Relaxed crystal structures

Mg5Se4S (R-3m), relaxed in r2SCAN:
{"group": "R-3m", "cell": {"a": 3.832, "c": 46.934}, "sites": [["S", "3a", 0, 0, 0], ["Mg", "6c", 0, 0, 0.099], ["Se", "6c", 0, 0, 0.2005], ["Mg", "6c", 0, 0, 0.302], ["Se", "6c", 0, 0, 0.3985], ["Mg", "3b", 0, 0, 0.5]]}

Mg5Se4S (I-4), relaxed in r2SCAN:
{"group": "I-4", "cell": {"a": 9.31, "c": 5.889}, "sites": [["S", "2a", 0, 0, 0], ["Se", "8g", 0.2023, 0.3993, -0.0001], ["Mg", "2c", 0, 0.5, 0.25], ["Mg", "8g", 0.1943, 0.9035, 0.2403]]}
